Relaxed point defects in ScMg12 (I4/mmm)

Each is one defect in a periodic cell, named by the atoms that it adds and removes. Nearby atoms may have rearranged, and its site needn't be the most stable one. Unless it was free, the lattice is the bulk crystal's, which may come from another functional.

One interstitial H atom (HMg12Sc), relaxed in r2SCAN with the lattice free:
14
Lattice="0 0 5.7893 5.1043 -5.1043 -8.6839 5.1043 5.1043 8.6839" pbc="T T T"
Mg 7.569 -2.607 -1.468
Mg 5.081 -2.966 0.083
Mg 7.698 -2.478 1.426
Mg 5.081 -1.517 2.884
Mg 5.081 1.537 2.884
Mg 2.105 0.01 2.978
Mg 8.057 0.01 2.978
H 10.185 0.01 3.723
Sc 10.185 0.01 5.716
Mg 3.554 0.01 5.779
Mg 6.608 0.01 5.779
Mg 5.081 2.986 5.872
Mg 7.698 2.498 7.216
Mg 7.569 2.626 10.11
